Relaxed surfaces of Tc3Ge2As (P212121)

Miller indices refer to the conventional cell with roughly a = 4.9 Å, b = 4.9 Å, c = 14.7 Å. A slab's termination, or an adsorbate's site, needn't be the most stable one. Unless it was free, the lattice is the bulk crystal's, which may come from another functional.

A (110) slab with H added as an adsorbate (12 As, 24 Ge, 1 H and 36 Tc atoms), relaxed in RPBE with the first 48 atoms held:
73
Lattice="7.0148 0 0 0 14.8177 0 0 0 24.584" pbc="T T F"
Ge 6.246 11.877 5.921
As 5.23 1.797 6
Ge 5.15 6.68 6.132
As 1.123 5.699 6.546
Ge 1.193 0.689 6.566
Ge 1.3 10.404 6.579
Tc 6.039 14.307 6.75
Tc 6.133 4.307 6.866
Tc 5.704 9.336 6.907
Tc 3.525 0.708 7.522
Tc 1.559 8.012 7.549
Tc 1.6 12.894 7.453
Tc 1.621 3.234 7.634
Tc 3.345 5.536 7.702
Tc 3.694 10.452 7.69
As 4.016 13.141 8.024
Ge 4.137 3.197 8.189
Tc 6.245 1.835 8.377
Ge 3.923 8.022 8.363
Tc 6.084 6.794 8.516
Tc 6.021 11.765 8.512
As 6.891 9.08 9.037
Ge 7.004 14.047 9.007
Ge 6.904 4.216 9.177
As 1.777 1.612 9.481
Ge 1.685 11.508 9.473
Ge 1.65 6.622 9.596
Tc 2.638 14.14 10.043
Ge 4.622 0.795 10.097
Tc 2.595 4.29 10.176
As 4.543 5.749 10.207
Tc 2.533 9.197 10.187
Ge 4.489 10.652 10.244
Tc 5.234 13.035 10.923
Tc 0.022 0.618 11.013
Tc 6.918 10.506 11.032
Tc 5.238 3.097 11.052
Tc 5.119 8.027 11.071
Tc 6.922 5.626 11.161
Ge 0.652 3.243 11.84
Tc 2.609 1.788 11.897
Tc 2.546 11.699 11.908
As 0.598 13.158 11.877
Tc 2.504 6.731 12.041
Ge 0.519 8.204 11.987
Ge 3.492 14.031 12.488
Ge 3.456 4.099 12.611
As 3.364 9.021 12.603
Ge 5.26 11.61 12.9
As 5.268 1.676 13.054
Ge 5.162 6.666 13.089
Tc 6.139 4.379 13.562
Tc 6.075 14.203 13.575
Ge 1.218 0.611 13.719
Tc 5.906 9.214 13.725
Ge 0.989 10.585 13.89
As 1.13 5.741 14.058
Tc 1.444 3.04 14.39
Tc 3.517 10.664 14.448
Tc 1.804 12.92 14.38
Tc 3.58 0.6 14.532
Tc 1.687 8.129 14.532
Tc 3.556 5.504 14.625
Tc 6.458 1.938 15.186
Tc 6.017 11.719 15.207
Ge 3.798 2.988 15.501
Tc 6.14 6.82 15.45
Ge 3.991 8.083 15.534
As 4.03 13.119 15.539
Ge 0.008 14.077 15.958
Ge 5.913 4.395 16.147
As 6.978 9.132 16.09
H 0.085 6.493 16.782

A (110) slab with H added as an adsorbate (12 As, 24 Ge, 1 H and 36 Tc atoms), relaxed in RPBE with the first 48 atoms held:
73
Lattice="7.0148 0 0 0 14.8177 0 0 0 24.584" pbc="T T F"
Ge 6.246 11.877 5.921
As 5.23 1.797 6
Ge 5.15 6.68 6.132
As 1.123 5.699 6.546
Ge 1.193 0.689 6.566
Ge 1.3 10.404 6.579
Tc 6.039 14.307 6.75
Tc 6.133 4.307 6.866
Tc 5.704 9.336 6.907
Tc 3.525 0.708 7.522
Tc 1.559 8.012 7.549
Tc 1.6 12.894 7.453
Tc 1.621 3.234 7.634
Tc 3.345 5.536 7.702
Tc 3.694 10.452 7.69
As 4.016 13.141 8.024
Ge 4.137 3.197 8.189
Tc 6.245 1.835 8.377
Ge 3.923 8.022 8.363
Tc 6.084 6.794 8.516
Tc 6.021 11.765 8.512
As 6.891 9.08 9.037
Ge 7.004 14.047 9.007
Ge 6.904 4.216 9.177
As 1.777 1.612 9.481
Ge 1.685 11.508 9.473
Ge 1.65 6.622 9.596
Tc 2.638 14.14 10.043
Ge 4.622 0.795 10.097
Tc 2.595 4.29 10.176
As 4.543 5.749 10.207
Tc 2.533 9.197 10.187
Ge 4.489 10.652 10.244
Tc 5.234 13.035 10.923
Tc 0.022 0.618 11.013
Tc 6.918 10.506 11.032
Tc 5.238 3.097 11.052
Tc 5.119 8.027 11.071
Tc 6.922 5.626 11.161
Ge 0.652 3.243 11.84
Tc 2.609 1.788 11.897
Tc 2.546 11.699 11.908
As 0.598 13.158 11.877
Tc 2.504 6.731 12.041
Ge 0.519 8.204 11.987
Ge 3.492 14.031 12.488
Ge 3.456 4.099 12.611
As 3.364 9.021 12.603
Ge 5.263 11.628 12.913
As 5.27 1.668 13.047
Ge 5.153 6.631 13.073
Tc 6.135 4.34 13.584
Tc 6.08 14.207 13.574
Ge 1.22 0.622 13.716
Tc 5.909 9.24 13.705
Ge 0.991 10.613 13.918
As 1.12 5.733 14.053
Tc 1.461 3.047 14.397
Tc 3.515 10.646 14.442
Tc 1.809 12.953 14.377
Tc 3.586 0.621 14.531
Tc 3.537 5.488 14.631
Tc 1.61 8.119 14.564
Tc 6.471 1.951 15.198
Tc 5.967 11.69 15.249
Tc 6.106 6.882 15.333
Ge 3.85 3.002 15.503
Ge 3.942 8.091 15.513
As 4.006 13.129 15.531
Ge 0.023 13.959 15.925
As 6.906 9.187 16.088
Ge 5.938 4.462 16.179
H 6.757 0.798 16.63

A (110) slab with OH added as an adsorbate (12 As, 24 Ge, 1 H, 1 O and 36 Tc atoms), relaxed in RPBE with the first 48 atoms held:
74
Lattice="7.0148 0 0 0 14.8177 0 0 0 24.584" pbc="T T F"
Ge 6.246 11.877 5.921
As 5.23 1.797 6
Ge 5.15 6.68 6.132
As 1.123 5.699 6.546
Ge 1.193 0.689 6.566
Ge 1.3 10.404 6.579
Tc 6.039 14.307 6.75
Tc 6.133 4.307 6.866
Tc 5.704 9.336 6.907
Tc 3.525 0.708 7.522
Tc 1.559 8.012 7.549
Tc 1.6 12.894 7.453
Tc 1.621 3.234 7.634
Tc 3.345 5.536 7.702
Tc 3.694 10.452 7.69
As 4.016 13.141 8.024
Ge 4.137 3.197 8.189
Tc 6.245 1.835 8.377
Ge 3.923 8.022 8.363
Tc 6.084 6.794 8.516
Tc 6.021 11.765 8.512
As 6.891 9.08 9.037
Ge 7.004 14.047 9.007
Ge 6.904 4.216 9.177
As 1.777 1.612 9.481
Ge 1.685 11.508 9.473
Ge 1.65 6.622 9.596
Tc 2.638 14.14 10.043
Ge 4.622 0.795 10.097
Tc 2.595 4.29 10.176
As 4.543 5.749 10.207
Tc 2.533 9.197 10.187
Ge 4.489 10.652 10.244
Tc 5.234 13.035 10.923
Tc 0.022 0.618 11.013
Tc 6.918 10.506 11.032
Tc 5.238 3.097 11.052
Tc 5.119 8.027 11.071
Tc 6.922 5.626 11.161
Ge 0.652 3.243 11.84
Tc 2.609 1.788 11.897
Tc 2.546 11.699 11.908
As 0.598 13.158 11.877
Tc 2.504 6.731 12.041
Ge 0.519 8.204 11.987
Ge 3.492 14.031 12.488
Ge 3.456 4.099 12.611
As 3.364 9.021 12.603
Ge 5.274 11.625 12.912
As 5.316 1.673 13.063
Ge 5.145 6.631 13.063
Tc 6.142 4.353 13.594
Tc 6.124 14.192 13.63
Ge 1.237 0.611 13.744
Tc 5.901 9.205 13.698
Ge 0.972 10.588 13.876
As 1.123 5.744 14.046
Tc 1.488 3.051 14.384
Tc 3.511 10.667 14.444
Tc 1.897 12.901 14.374
Tc 3.605 0.638 14.526
Tc 3.538 5.496 14.624
Tc 1.628 8.13 14.565
Tc 6.5 2.025 15.193
Tc 6.096 6.883 15.33
Tc 5.922 11.581 15.269
Ge 3.863 3.025 15.491
Ge 3.942 8.097 15.522
As 4.075 13.175 15.544
Ge 0.121 13.666 15.96
As 6.917 9.163 16.095
Ge 5.92 4.498 16.201
O 6.767 0.58 16.854
H 0.417 0.832 17.518

A (110) slab with OH added as an adsorbate (12 As, 24 Ge, 1 H, 1 O and 36 Tc atoms), relaxed in RPBE with the first 48 atoms held:
74
Lattice="7.0148 0 0 0 14.8177 0 0 0 24.584" pbc="T T F"
Ge 6.246 11.877 5.921
As 5.23 1.797 6
Ge 5.15 6.68 6.132
As 1.123 5.699 6.546
Ge 1.193 0.689 6.566
Ge 1.3 10.404 6.579
Tc 6.039 14.307 6.75
Tc 6.133 4.307 6.866
Tc 5.704 9.336 6.907
Tc 3.525 0.708 7.522
Tc 1.559 8.012 7.549
Tc 1.6 12.894 7.453
Tc 1.621 3.234 7.634
Tc 3.345 5.536 7.702
Tc 3.694 10.452 7.69
As 4.016 13.141 8.024
Ge 4.137 3.197 8.189
Tc 6.245 1.835 8.377
Ge 3.923 8.022 8.363
Tc 6.084 6.794 8.516
Tc 6.021 11.765 8.512
As 6.891 9.08 9.037
Ge 7.004 14.047 9.007
Ge 6.904 4.216 9.177
As 1.777 1.612 9.481
Ge 1.685 11.508 9.473
Ge 1.65 6.622 9.596
Tc 2.638 14.14 10.043
Ge 4.622 0.795 10.097
Tc 2.595 4.29 10.176
As 4.543 5.749 10.207
Tc 2.533 9.197 10.187
Ge 4.489 10.652 10.244
Tc 5.234 13.035 10.923
Tc 0.022 0.618 11.013
Tc 6.918 10.506 11.032
Tc 5.238 3.097 11.052
Tc 5.119 8.027 11.071
Tc 6.922 5.626 11.161
Ge 0.652 3.243 11.84
Tc 2.609 1.788 11.897
Tc 2.546 11.699 11.908
As 0.598 13.158 11.877
Tc 2.504 6.731 12.041
Ge 0.519 8.204 11.987
Ge 3.492 14.031 12.488
Ge 3.456 4.099 12.611
As 3.364 9.021 12.603
Ge 5.25 11.617 12.894
As 5.283 1.635 12.993
Ge 5.179 6.584 13.051
Tc 6.068 14.177 13.558
Tc 6.185 4.312 13.686
Tc 5.922 9.241 13.719
Ge 1.187 0.641 13.769
Ge 1.006 10.622 13.869
As 1.12 5.745 14.048
Tc 1.555 3.03 14.394
Tc 3.53 10.666 14.449
Tc 1.8 12.961 14.384
Tc 3.612 0.595 14.516
Tc 3.527 5.548 14.6
Tc 1.618 8.137 14.561
Tc 6.282 1.773 15.234
Tc 6.018 11.699 15.214
Tc 6.112 7.019 15.298
Ge 3.951 2.993 15.454
Ge 3.936 8.155 15.499
As 4.017 13.102 15.544
Ge 6.961 14.037 15.953
As 6.967 9.287 16.098
Ge 5.619 4.732 16.215
O 0.798 2.694 16.364
H 1.338 2.055 16.861

A (110) slab with OH added as an adsorbate (12 As, 24 Ge, 1 H, 1 O and 36 Tc atoms), relaxed in RPBE with the first 48 atoms held:
74
Lattice="7.0148 0 0 0 14.8177 0 0 0 24.584" pbc="T T F"
Ge 6.246 11.877 5.921
As 5.23 1.797 6
Ge 5.15 6.68 6.132
As 1.123 5.699 6.546
Ge 1.193 0.689 6.566
Ge 1.3 10.404 6.579
Tc 6.039 14.307 6.75
Tc 6.133 4.307 6.866
Tc 5.704 9.336 6.907
Tc 3.525 0.708 7.522
Tc 1.559 8.012 7.549
Tc 1.6 12.894 7.453
Tc 1.621 3.234 7.634
Tc 3.345 5.536 7.702
Tc 3.694 10.452 7.69
As 4.016 13.141 8.024
Ge 4.137 3.197 8.189
Tc 6.245 1.835 8.377
Ge 3.923 8.022 8.363
Tc 6.084 6.794 8.516
Tc 6.021 11.765 8.512
As 6.891 9.08 9.037
Ge 7.004 14.047 9.007
Ge 6.904 4.216 9.177
As 1.777 1.612 9.481
Ge 1.685 11.508 9.473
Ge 1.65 6.622 9.596
Tc 2.638 14.14 10.043
Ge 4.622 0.795 10.097
Tc 2.595 4.29 10.176
As 4.543 5.749 10.207
Tc 2.533 9.197 10.187
Ge 4.489 10.652 10.244
Tc 5.234 13.035 10.923
Tc 0.022 0.618 11.013
Tc 6.918 10.506 11.032
Tc 5.238 3.097 11.052
Tc 5.119 8.027 11.071
Tc 6.922 5.626 11.161
Ge 0.652 3.243 11.84
Tc 2.609 1.788 11.897
Tc 2.546 11.699 11.908
As 0.598 13.158 11.877
Tc 2.504 6.731 12.041
Ge 0.519 8.204 11.987
Ge 3.492 14.031 12.488
Ge 3.456 4.099 12.611
As 3.364 9.021 12.603
Ge 5.272 11.626 12.913
As 5.319 1.668 13.06
Ge 5.14 6.627 13.061
Tc 6.144 4.35 13.597
Tc 6.128 14.189 13.623
Tc 5.897 9.205 13.698
Ge 1.24 0.612 13.753
Ge 0.967 10.59 13.873
As 1.12 5.748 14.045
Tc 1.487 3.059 14.374
Tc 3.505 10.671 14.444
Tc 1.889 12.904 14.379
Tc 3.61 0.636 14.527
Tc 3.535 5.493 14.627
Tc 1.626 8.132 14.566
Tc 6.506 2.016 15.189
Tc 6.091 6.886 15.326
Tc 5.914 11.578 15.274
Ge 3.861 3.019 15.493
Ge 3.939 8.099 15.521
As 4.069 13.176 15.544
Ge 0.115 13.652 15.971
As 6.916 9.163 16.095
Ge 5.899 4.504 16.2
O 6.877 0.6 16.848
H 6.212 0.579 17.558

A (110) slab (12 As, 24 Ge and 36 Tc atoms), relaxed in RPBE with the first 48 atoms held:
72
Lattice="7.0148 0 0 0 14.8177 0 0 0 24.584" pbc="T T F"
Ge 6.246 11.877 5.921
As 5.23 1.797 6
Ge 5.15 6.68 6.132
As 1.123 5.699 6.546
Ge 1.193 0.689 6.566
Ge 1.3 10.404 6.579
Tc 6.039 14.307 6.75
Tc 6.133 4.307 6.866
Tc 5.704 9.336 6.907
Tc 3.525 0.708 7.522
Tc 1.559 8.012 7.549
Tc 1.6 12.894 7.453
Tc 1.621 3.234 7.634
Tc 3.345 5.536 7.702
Tc 3.694 10.452 7.69
As 4.016 13.141 8.024
Ge 4.137 3.197 8.189
Tc 6.245 1.835 8.377
Ge 3.923 8.022 8.363
Tc 6.084 6.794 8.516
Tc 6.021 11.765 8.512
As 6.891 9.08 9.037
Ge 7.004 14.047 9.007
Ge 6.904 4.216 9.177
As 1.777 1.612 9.481
Ge 1.685 11.508 9.473
Ge 1.65 6.622 9.596
Tc 2.638 14.14 10.043
Ge 4.622 0.795 10.097
Tc 2.595 4.29 10.176
As 4.543 5.749 10.207
Tc 2.533 9.197 10.187
Ge 4.489 10.652 10.244
Tc 5.234 13.035 10.923
Tc 0.022 0.618 11.013
Tc 6.918 10.506 11.032
Tc 5.238 3.097 11.052
Tc 5.119 8.027 11.071
Tc 6.922 5.626 11.161
Ge 0.652 3.243 11.84
Tc 2.609 1.788 11.897
Tc 2.546 11.699 11.908
As 0.598 13.158 11.877
Tc 2.504 6.731 12.041
Ge 0.519 8.204 11.987
Ge 3.492 14.031 12.488
Ge 3.456 4.099 12.611
As 3.364 9.021 12.603
Ge 5.256 11.624 12.91
As 5.27 1.67 13.046
Ge 5.153 6.638 13.077
Tc 6.138 4.358 13.572
Tc 6.074 14.201 13.569
Ge 1.221 0.613 13.724
Tc 5.912 9.24 13.71
Ge 1.003 10.604 13.892
As 1.127 5.735 14.059
Tc 1.446 3.045 14.393
Tc 1.803 12.941 14.382
Tc 3.586 0.605 14.533
Tc 3.523 10.647 14.451
Tc 3.542 5.485 14.631
Tc 1.623 8.119 14.563
Tc 6.453 1.93 15.176
Tc 6.026 11.71 15.222
Tc 6.115 6.896 15.336
Ge 3.842 2.993 15.502
Ge 3.954 8.105 15.513
As 4.025 13.108 15.54
Ge 7.01 14.079 15.954
As 6.935 9.2 16.088
Ge 5.908 4.468 16.164

A (013) slab with H added as an adsorbate (12 As, 24 Ge, 1 H and 36 Tc atoms), relaxed in RPBE with the first 48 atoms held:
73
Lattice="4.979 0 0 0 20.9599 0 0 0 24.5196" pbc="T T F"
Ge 1.961 15.666 5.94
As 1.637 1.88 5.968
Ge 1.916 8.491 5.976
Ge 0.629 5.96 6.624
As 0.645 12.816 6.573
Ge 0.757 19.713 6.601
Tc 4.433 0.893 6.834
Tc 4.414 15.145 6.803
Tc 4.4 8.226 6.878
Tc 3.061 12.358 7.504
Tc 3.221 19.355 7.549
Tc 0.736 3.605 7.595
Tc 3.151 5.478 7.624
Tc 0.606 10.425 7.648
Tc 0.549 17.294 7.571
Ge 3.322 2.976 8.072
As 3.148 10.015 8.241
Ge 3.099 16.918 8.226
Tc 1.899 0.889 8.293
Tc 1.814 14.761 8.417
Tc 1.914 7.878 8.523
Ge 4.184 13.997 9.016
As 4.186 0.095 9.056
Ge 4.292 7.11 9.124
As 1.667 5.248 9.541
Ge 1.623 12.247 9.52
Ge 1.664 19.221 9.465
Ge 0.864 2.439 10.058
Tc 4.333 4.402 10.147
Tc 4.267 11.373 10.1
As 0.78 16.347 10.142
Tc 4.313 18.313 10.081
Ge 0.768 9.43 10.21
Tc 3.197 1.762 10.893
Tc 0.641 0.015 10.99
Tc 3.131 8.731 11.029
Tc 3.073 15.697 10.969
Tc 0.708 6.984 11.127
Tc 0.583 14.009 11.051
Ge 3.257 20.276 11.809
Tc 1.844 4.344 11.873
Tc 1.823 11.393 11.939
As 3.269 13.359 11.877
Tc 1.777 18.333 11.92
Ge 3.353 6.307 11.962
As 4.157 3.499 12.478
Ge 4.113 17.459 12.499
Ge 4.153 10.485 12.555
Ge 1.795 1.656 12.889
As 1.695 8.636 12.961
Ge 1.649 15.733 12.992
Tc 4.397 0.89 13.484
Tc 4.293 14.897 13.572
Tc 4.38 7.854 13.716
As 0.653 19.72 13.759
Ge 0.828 5.775 13.935
Ge 0.611 12.845 14.005
Tc 3.03 12.249 14.313
Tc 0.656 3.283 14.401
Tc 3.221 5.156 14.422
Tc 3.083 19.373 14.373
Tc 0.757 10.335 14.47
Tc 0.507 17.387 14.564
Tc 1.895 0.573 15.145
Tc 1.934 7.851 15.189
Tc 2.095 14.784 15.267
Ge 3.105 2.827 15.412
Ge 3.287 9.952 15.43
As 3.104 17.122 15.519
H 2.524 13.151 15.898
As 4.123 6.877 16.044
Ge 4.402 0.365 16.051
Ge 4.686 15.018 16.165
